Relaxed structures from a DFT study of S on Mo's site at the 1/2⟨111⟩ 71° mixed dislocation in Mo (Im-3m)

They can include metastable forms and reference structures, such as a clean host or a free molecule. Learned potentials proposed many of the starting structures, and made any amorphous part.

The defect in the dipole's cell (Mo608S), relaxed in PBEsol with the first 417 atoms held:
609
Lattice="37.2058 0 -0.4518 1.2365 31.0146 0.4354 0 0 8.1315" pbc="T T T"
Mo 36.503 13.11 -0.17
Mo 28.993 4.07 -0.117
Mo 36.82 4.25 -0.085
Mo 21.181 4.267 -0.144
Mo 25.13 6.333 -0.12
Mo 32.86 6.316 -0.112
Mo 17.371 6.608 -0.111
Mo 28.992 8.49 -0.117
Mo 36.648 8.634 -0.127
Mo 21.357 8.67 -0.1
Mo 32.789 10.741 -0.128
Mo 25.204 10.775 -0.101
Mo 28.992 12.929 -0.115
Mo 21.506 13.174 -0.055
Mo 13.905 9.036 0.001
Mo 17.725 11.089 -0.047
Mo 14.124 13.567 0.037
Mo 17.855 15.637 0.018
Mo 10.41 11.468 0.111
Mo 10.399 15.875 0.106
Mo 6.924 9.01 0.228
Mo 6.688 13.537 0.182
Mo 2.95 15.581 0.2
Mo 3.434 6.584 0.337
Mo 3.089 11.046 0.273
Mo 3.693 2.279 0.429
Mo 7.634 4.643 0.438
Mo 38.205 30.953 0.424
Mo 7.77 0.3 0.521
Mo 15.705 0.194 0.643
Mo 11.747 2.535 0.604
Mo 19.779 2.158 0.719
Mo 15.888 4.507 0.737
Mo 11.963 6.821 0.708
Mo 35.222 15.301 0.719
Mo 35.569 2.031 0.842
Mo 31.592 4.093 0.797
Mo 23.794 4.17 0.767
Mo 27.705 6.286 0.785
Mo 35.445 6.386 0.794
Mo 19.969 6.503 0.786
Mo 31.546 8.502 0.784
Mo 23.896 8.584 0.795
Mo 16.336 8.886 0.841
Mo 27.727 10.72 0.792
Mo 35.31 10.815 0.764
Mo 20.198 10.967 0.831
Mo 31.505 12.939 0.774
Mo 23.987 13.062 0.827
Mo 16.582 13.432 0.902
Mo 20.321 15.509 0.894
Mo 5.072 28.987 0.946
Mo 9.275 9.206 1.041
Mo 12.848 11.391 0.952
Mo 9.16 13.642 1.036
Mo 12.898 15.846 0.98
Mo 16.654 17.957 0.961
Mo 9.136 18.08 1.014
Mo 5.331 20.204 1.024
Mo 12.914 20.298 0.997
Mo 16.745 22.435 0.993
Mo 9.094 22.517 1.004
Mo 5.196 24.632 0.994
Mo 12.935 24.733 1.003
Mo 16.847 26.849 1.021
Mo 9.049 26.926 0.991
Mo 12.955 29.146 1.013
Mo 5.542 11.198 1.137
Mo 5.418 15.718 1.07
Mo 1.664 17.777 1.082
Mo 6.079 6.699 1.244
Mo 1.978 8.735 1.219
Mo 1.771 13.242 1.159
Mo 2.253 4.361 1.279
Mo 2.436 0.066 1.365
Mo 6.379 2.417 1.367
Mo 10.411 0.344 1.469
Mo 10.405 4.759 1.465
Mo 18.37 0.067 1.57
Mo 14.434 2.425 1.569
Mo 37.691 15.438 1.589
Mo 34.199 4.157 1.712
Mo 18.549 4.379 1.656
Mo 30.28 6.28 1.691
Mo 22.553 6.41 1.687
Mo 14.726 6.717 1.691
Mo 26.442 8.519 1.693
Mo 34.1 8.553 1.686
Mo 18.83 8.77 1.719
Mo 30.258 10.707 1.687
Mo 22.694 10.862 1.719
Mo 26.483 12.975 1.71
Mo 34.012 13.005 1.66
Mo 15.277 11.234 1.798
Mo 19.039 13.299 1.776
Mo 19.135 17.845 1.843
Mo 11.562 9.219 1.891
Mo 11.65 13.653 1.893
Mo 7.902 15.827 1.942
Mo 15.384 15.757 1.855
Mo 11.649 18.09 1.903
Mo 15.437 20.244 1.889
Mo 7.852 20.278 1.916
Mo 3.993 22.384 1.915
Mo 11.648 22.529 1.905
Mo 7.78 24.703 1.9
Mo 15.511 24.686 1.909
Mo 3.821 26.769 1.873
Mo 11.648 26.949 1.905
Mo 7.714 29.086 1.871
Mo 15.577 29.082 1.937
Mo 7.973 11.368 1.982
Mo 4.231 13.387 2.03
Mo 4.138 17.908 1.959
Mo 0.83 6.478 2.149
Mo 4.482 8.855 2.097
Mo 0.609 10.919 2.105
Mo 1.02 2.149 2.216
Mo 4.919 4.491 2.198
Mo 8.834 6.815 2.218
Mo 5.109 0.192 2.293
Mo 9.07 2.532 2.331
Mo 13.05 0.301 2.416
Mo 17.114 2.289 2.507
Mo 13.177 4.653 2.495
Mo 36.503 13.11 2.54
Mo 28.993 4.07 2.593
Mo 36.82 4.25 2.625
Mo 21.181 4.267 2.567
Mo 25.13 6.333 2.59
Mo 32.86 6.316 2.599
Mo 17.371 6.608 2.6
Mo 28.992 8.49 2.594
Mo 36.648 8.634 2.584
Mo 21.357 8.67 2.61
Mo 32.789 10.741 2.583
Mo 25.204 10.775 2.61
Mo 28.992 12.929 2.596
Mo 13.905 9.036 2.712
Mo 17.725 11.089 2.663
Mo 21.506 13.174 2.656
Mo 14.124 13.567 2.748
Mo 17.855 15.637 2.729
Mo 2.414 28.87 2.735
Mo 10.41 11.467 2.822
Mo 10.399 15.875 2.816
Mo 6.629 18.014 2.839
Mo 14.158 18.044 2.789
Mo 2.826 20.1 2.846
Mo 17.947 20.157 2.78
Mo 10.383 20.311 2.812
Mo 6.541 22.465 2.813
Mo 14.199 22.5 2.805
Mo 2.604 24.541 2.802
Mo 10.36 24.739 2.807
Mo 6.441 26.862 2.786
Mo 14.244 26.919 2.819
Mo 10.339 29.147 2.796
Mo 6.924 9.01 2.939
Mo 6.688 13.537 2.893
Mo 2.95 15.581 2.911
Mo 18.212 28.98 2.86
Mo 3.434 6.584 3.047
Mo 3.089 11.046 2.983
Mo 3.693 2.279 3.139
Mo 7.634 4.643 3.148
Mo 38.205 30.953 3.135
Mo 7.77 0.3 3.232
Mo 11.747 2.535 3.315
Mo 15.705 0.194 3.353
Mo 19.779 2.158 3.43
Mo 15.888 4.507 3.448
Mo 11.963 6.821 3.419
Mo 35.222 15.301 3.429
Mo 31.592 4.093 3.508
Mo 23.794 4.17 3.477
Mo 27.705 6.286 3.495
Mo 35.445 6.386 3.505
Mo 19.969 6.503 3.497
Mo 31.546 8.502 3.495
Mo 23.896 8.584 3.505
Mo 27.727 10.72 3.502
Mo 35.31 10.815 3.475
Mo 20.198 10.967 3.542
Mo 31.505 12.939 3.485
Mo 23.987 13.062 3.537
Mo 35.569 2.031 3.553
Mo 16.336 8.886 3.552
Mo 16.582 13.432 3.612
Mo 20.321 15.509 3.605
Mo 12.848 11.391 3.662
Mo 9.16 13.642 3.746
Mo 12.898 15.846 3.691
Mo 16.654 17.957 3.672
Mo 9.136 18.08 3.725
Mo 5.331 20.204 3.735
Mo 12.914 20.298 3.707
Mo 16.745 22.435 3.704
Mo 9.094 22.517 3.714
Mo 5.196 24.632 3.704
Mo 12.935 24.733 3.714
Mo 16.847 26.849 3.732
Mo 9.049 26.926 3.701
Mo 5.072 28.987 3.657
Mo 12.955 29.146 3.724
Mo 9.274 9.205 3.752
Mo 5.542 11.198 3.848
Mo 5.418 15.718 3.78
Mo 1.664 17.777 3.792
Mo 1.978 8.735 3.929
Mo 1.771 13.242 3.869
Mo 2.253 4.361 3.99
Mo 6.079 6.699 3.954
Mo 2.436 0.066 4.075
Mo 6.379 2.417 4.078
Mo 10.411 0.344 4.179
Mo 10.405 4.759 4.176
Mo 18.37 0.067 4.28
Mo 14.434 2.425 4.279
Mo 37.691 15.438 4.299
Mo 34.199 4.157 4.423
Mo 18.549 4.379 4.367
Mo 30.28 6.28 4.402
Mo 22.553 6.41 4.398
Mo 14.726 6.717 4.402
Mo 26.442 8.519 4.404
Mo 34.1 8.553 4.396
Mo 18.83 8.77 4.429
Mo 30.258 10.707 4.397
Mo 22.694 10.862 4.429
Mo 26.483 12.975 4.42
Mo 34.012 13.005 4.37
Mo 15.277 11.234 4.509
Mo 19.039 13.299 4.487
Mo 11.562 9.219 4.602
Mo 11.65 13.653 4.603
Mo 15.384 15.757 4.565
Mo 19.135 17.845 4.553
Mo 11.649 18.09 4.613
Mo 15.437 20.244 4.6
Mo 7.852 20.278 4.627
Mo 3.993 22.384 4.626
Mo 11.648 22.529 4.616
Mo 7.78 24.703 4.61
Mo 15.511 24.686 4.619
Mo 3.821 26.769 4.584
Mo 11.648 26.949 4.616
Mo 7.714 29.086 4.581
Mo 15.577 29.082 4.647
Mo 7.973 11.368 4.693
Mo 4.231 13.387 4.741
Mo 7.902 15.827 4.653
Mo 4.138 17.908 4.669
Mo 4.482 8.855 4.808
Mo 0.609 10.919 4.816
Mo 1.02 2.149 4.926
Mo 4.919 4.491 4.909
Mo 0.83 6.478 4.86
Mo 8.834 6.815 4.928
Mo 5.109 0.192 5.004
Mo 9.07 2.532 5.041
Mo 13.05 0.301 5.126
Mo 17.114 2.289 5.218
Mo 13.177 4.653 5.205
Mo 28.993 4.07 5.304
Mo 36.82 4.25 5.336
Mo 21.181 4.267 5.277
Mo 25.13 6.333 5.301
Mo 32.86 6.316 5.309
Mo 17.371 6.608 5.31
Mo 28.992 8.49 5.304
Mo 36.648 8.634 5.294
Mo 21.357 8.67 5.321
Mo 32.788 10.741 5.293
Mo 25.204 10.775 5.32
Mo 28.992 12.929 5.307
Mo 36.503 13.11 5.251
Mo 13.905 9.036 5.422
Mo 17.725 11.089 5.374
Mo 21.506 13.174 5.366
Mo 17.855 15.637 5.439
Mo 2.414 28.87 5.445
Mo 10.41 11.467 5.532
Mo 14.124 13.567 5.459
Mo 10.399 15.875 5.527
Mo 14.158 18.044 5.5
Mo 17.947 20.157 5.49
Mo 10.383 20.311 5.522
Mo 6.541 22.465 5.524
Mo 14.199 22.5 5.516
Mo 2.604 24.541 5.512
Mo 10.36 24.739 5.518
Mo 6.441 26.862 5.497
Mo 14.244 26.919 5.529
Mo 10.339 29.147 5.507
Mo 6.924 9.01 5.649
Mo 6.688 13.537 5.603
Mo 2.95 15.581 5.621
Mo 6.629 18.014 5.55
Mo 2.826 20.1 5.556
Mo 18.212 28.98 5.57
Mo 3.089 11.046 5.694
Mo 3.693 2.279 5.85
Mo 3.434 6.584 5.758
Mo 38.205 30.953 5.845
Mo 7.77 0.3 5.942
Mo 7.634 4.642 5.859
Mo 11.747 2.535 6.025
Mo 15.705 0.194 6.064
Mo 19.779 2.158 6.14
Mo 11.963 6.821 6.129
Mo 35.222 15.301 6.14
Mo 31.592 4.093 6.218
Mo 23.794 4.17 6.188
Mo 15.888 4.507 6.158
Mo 27.705 6.286 6.206
Mo 35.445 6.386 6.215
Mo 19.969 6.503 6.207
Mo 31.546 8.502 6.205
Mo 23.896 8.584 6.216
Mo 27.727 10.72 6.213
Mo 35.31 10.815 6.185
Mo 31.505 12.939 6.195
Mo 23.987 13.062 6.248
Mo 35.569 2.031 6.263
Mo 16.336 8.886 6.262
Mo 20.198 10.967 6.252
Mo 16.582 13.432 6.323
Mo 20.321 15.509 6.315
Mo 12.848 11.39 6.373
Mo 12.898 15.846 6.401
Mo 16.654 17.957 6.382
Mo 9.136 18.08 6.435
Mo 5.331 20.204 6.445
Mo 12.914 20.298 6.418
Mo 16.745 22.435 6.415
Mo 9.094 22.517 6.425
Mo 5.196 24.632 6.415
Mo 12.935 24.733 6.424
Mo 16.847 26.849 6.442
Mo 9.049 26.926 6.412
Mo 5.072 28.987 6.367
Mo 12.955 29.146 6.434
Mo 9.274 9.206 6.463
Mo 9.16 13.642 6.457
Mo 5.418 15.718 6.491
Mo 1.664 17.777 6.503
Mo 1.978 8.735 6.64
Mo 5.542 11.198 6.558
Mo 1.771 13.242 6.58
Mo 2.253 4.361 6.7
Mo 6.079 6.699 6.665
Mo 2.436 0.066 6.786
Mo 6.379 2.417 6.789
Mo 10.411 0.344 6.89
Mo 10.405 4.758 6.887
Mo 18.37 0.067 6.991
Mo 14.434 2.425 6.99
Mo 37.691 15.438 7.009
Mo 34.199 4.157 7.134
Mo 18.549 4.379 7.078
Mo 30.28 6.28 7.113
Mo 22.553 6.41 7.109
Mo 14.726 6.717 7.113
Mo 26.442 8.519 7.115
Mo 34.1 8.553 7.107
Mo 18.83 8.77 7.14
Mo 30.258 10.707 7.108
Mo 22.694 10.862 7.14
Mo 26.483 12.975 7.131
Mo 34.012 13.005 7.081
Mo 15.277 11.234 7.22
Mo 19.039 13.299 7.198
Mo 11.562 9.219 7.313
Mo 11.65 13.653 7.314
Mo 15.384 15.757 7.276
Mo 19.135 17.845 7.264
Mo 11.649 18.09 7.324
Mo 15.437 20.244 7.311
Mo 7.852 20.278 7.338
Mo 3.993 22.384 7.337
Mo 11.648 22.529 7.327
Mo 7.78 24.703 7.321
Mo 15.511 24.686 7.33
Mo 3.821 26.769 7.295
Mo 11.648 26.949 7.327
Mo 7.714 29.086 7.292
Mo 7.973 11.368 7.404
Mo 7.902 15.827 7.364
Mo 4.138 17.908 7.38
Mo 15.577 29.082 7.358
Mo 4.482 8.855 7.519
Mo 0.609 10.919 7.527
Mo 4.231 13.387 7.452
Mo 1.02 2.149 7.637
Mo 4.919 4.491 7.62
Mo 0.83 6.478 7.571
Mo 8.834 6.815 7.639
Mo 5.109 0.192 7.715
Mo 13.05 0.301 7.837
Mo 9.07 2.532 7.752
Mo 17.114 2.289 7.929
Mo 13.177 4.653 7.916
Mo 14.158 18.044 8.211
Mo 17.947 20.157 8.201
Mo 10.383 20.311 8.233
Mo 6.541 22.465 8.235
Mo 14.199 22.5 8.227
Mo 2.604 24.541 8.223
Mo 10.36 24.739 8.229
Mo 6.441 26.862 8.208
Mo 14.244 26.919 8.24
Mo 2.414 28.87 8.156
Mo 10.339 29.147 8.218
Mo 6.629 18.014 8.261
Mo 2.826 20.1 8.267
Mo 18.212 28.98 8.281
Mo 32.735 15.2 -0.157
Mo 25.066 1.928 -0.144
Mo 32.926 1.935 -0.079
Mo 25.26 15.261 -0.068
Mo 21.599 17.713 0.009
Mo 25.343 19.754 -0.019
Mo 21.797 22.244 0.068
Mo 25.96 24.265 0.123
Mo 22.097 26.636 0.135
Mo 26.231 28.56 0.243
Mo 22.278 30.946 0.222
Mo 30.234 30.663 0.329
Mo 30.242 26.173 0.368
Mo 34.271 28.608 0.429
Mo 34.595 24.32 0.545
Mo 35.092 19.825 0.647
Mo 31.472 17.398 0.746
Mo 31.353 21.808 0.717
Mo 27.686 1.864 0.78
Mo 27.746 15.177 0.806
Mo 27.792 19.657 0.822
Mo 24.057 17.576 0.885
Mo 24.275 22.115 0.936
S 28.57 24.364 0.859
Mo 20.436 20.048 0.955
Mo 1.459 22.282 1.022
Mo 20.673 24.517 1.001
Mo 1.188 26.659 0.962
Mo 24.768 26.489 1.06
Mo 20.867 28.859 1.071
Mo 28.909 28.451 1.2
Mo 24.946 30.81 1.153
Mo 32.871 30.719 1.272
Mo 33.036 26.391 1.366
Mo 36.954 28.746 1.362
Mo 37.549 19.971 1.514
Mo 33.711 22.015 1.544
Mo 37.217 24.434 1.453
Mo 22.432 2.033 1.642
Mo 33.945 17.49 1.603
Mo 30.3 1.871 1.705
Mo 26.396 4.095 1.682
Mo 30.241 15.153 1.68
Mo 26.519 17.455 1.745
Mo 30.206 19.6 1.667
Mo 22.785 15.377 1.767
Mo 22.902 19.916 1.833
Mo 26.665 21.927 1.791
Mo 19.279 22.35 1.888
Mo 23.263 24.401 1.899
Mo 19.463 26.753 1.932
Mo 27.514 26.261 2.02
Mo 23.538 28.718 1.998
Mo 27.6 30.699 2.092
Mo 31.584 28.482 2.174
Mo 35.534 30.831 2.209
Mo 31.898 24.198 2.314
Mo 35.742 26.535 2.305
Mo 36.159 22.163 2.398
Mo 36.406 17.633 2.468
Mo 32.657 19.663 2.509
Mo 25.067 1.928 2.565
Mo 32.926 1.935 2.63
Mo 32.735 15.201 2.553
Mo 25.261 15.261 2.643
Mo 28.991 17.384 2.599
Mo 29.047 21.943 2.563
Mo 21.599 17.714 2.72
Mo 25.355 19.779 2.689
Mo 21.797 22.244 2.779
Mo 18.088 24.61 2.812
Mo 22.097 26.636 2.847
Mo 25.849 24.26 2.856
Mo 26.218 28.578 2.945
Mo 22.278 30.947 2.932
Mo 30.232 30.666 3.039
Mo 30.326 26.286 3.097
Mo 34.274 28.612 3.139
Mo 34.577 24.323 3.255
Mo 35.089 19.824 3.357
Mo 31.34 21.839 3.44
Mo 27.686 1.866 3.49
Mo 27.745 15.178 3.515
Mo 31.473 17.397 3.456
Mo 27.79 19.646 3.536
Mo 24.057 17.574 3.593
Mo 20.435 20.048 3.666
Mo 24.269 22.109 3.663
Mo 1.457 22.281 3.731
Mo 20.67 24.517 3.713
Mo 1.187 26.659 3.672
Mo 28.723 24.233 3.801
Mo 24.771 26.495 3.767
Mo 20.868 28.859 3.782
Mo 28.899 28.461 3.906
Mo 24.944 30.814 3.863
Mo 32.871 30.72 3.983
Mo 33.054 26.391 4.08
Mo 36.954 28.744 4.074
Mo 37.549 19.971 4.225
Mo 37.217 24.435 4.163
Mo 33.945 17.49 4.313
Mo 33.707 22.016 4.256
Mo 30.299 1.871 4.416
Mo 22.433 2.033 4.353
Mo 26.396 4.095 4.392
Mo 30.24 15.155 4.391
Mo 30.211 19.598 4.365
Mo 22.786 15.378 4.478
Mo 26.518 17.457 4.454
Mo 22.908 19.919 4.542
Mo 26.705 21.967 4.475
Mo 19.279 22.349 4.6
Mo 23.261 24.403 4.613
Mo 19.462 26.753 4.644
Mo 27.47 26.345 4.719
Mo 23.542 28.719 4.709
Mo 27.596 30.701 4.803
Mo 31.589 28.489 4.893
Mo 35.535 30.832 4.92
Mo 31.879 24.204 5.006
Mo 35.734 26.533 5.016
Mo 36.159 22.164 5.106
Mo 36.406 17.633 5.178
Mo 32.652 19.667 5.221
Mo 25.067 1.928 5.277
Mo 32.925 1.934 5.341
Mo 32.736 15.199 5.263
Mo 28.994 17.381 5.311
Mo 29.045 21.812 5.309
Mo 25.259 15.257 5.353
Mo 21.599 17.714 5.431
Mo 25.353 19.765 5.397
Mo 21.794 22.247 5.491
Mo 25.912 24.281 5.544
Mo 18.087 24.61 5.523
Mo 22.102 26.634 5.556
Mo 22.278 30.946 5.643
Mo 26.223 28.565 5.658
Mo 30.233 30.664 5.75
Mo 30.295 26.258 5.774
Mo 34.27 28.612 5.854
Mo 34.592 24.32 5.965
Mo 35.09 19.823 6.066
Mo 27.686 1.866 6.202
Mo 27.745 15.178 6.225
Mo 31.473 17.396 6.165
Mo 31.339 21.845 6.16
Mo 24.057 17.574 6.303
Mo 27.791 19.639 6.254
Mo 20.436 20.048 6.376
Mo 24.278 22.118 6.361
Mo 1.458 22.281 6.442
Mo 20.668 24.516 6.424
Mo 1.188 26.659 6.383
Mo 28.724 24.21 6.471
Mo 24.76 26.487 6.489
Mo 20.867 28.858 6.492
Mo 28.913 28.469 6.621
Mo 24.947 30.809 6.576
Mo 32.875 30.724 6.695
Mo 33.025 26.383 6.791
Mo 36.954 28.745 6.783
Mo 37.549 19.972 6.935
Mo 37.217 24.434 6.873
Mo 33.944 17.49 7.024
Mo 33.717 22.008 6.961
Mo 30.299 1.87 7.127
Mo 22.433 2.033 7.063
Mo 26.397 4.095 7.102
Mo 30.242 15.154 7.102
Mo 30.208 19.595 7.093
Mo 22.785 15.376 7.189
Mo 26.519 17.452 7.166
Mo 26.677 21.914 7.168
Mo 22.904 19.915 7.25
Mo 19.279 22.35 7.31
Mo 23.277 24.403 7.325
Mo 27.484 26.364 7.411
Mo 19.463 26.753 7.354
Mo 23.54 28.718 7.421
Mo 27.598 30.7 7.515
Mo 31.582 28.482 7.606
Mo 35.535 30.832 7.63
Mo 31.944 24.166 7.737
Mo 35.738 26.535 7.724
Mo 36.161 22.161 7.818
Mo 36.406 17.633 7.889
Mo 32.655 19.666 7.929
Mo 28.991 17.382 8.023
Mo 29.001 21.965 8.054
Mo 18.088 24.611 8.234
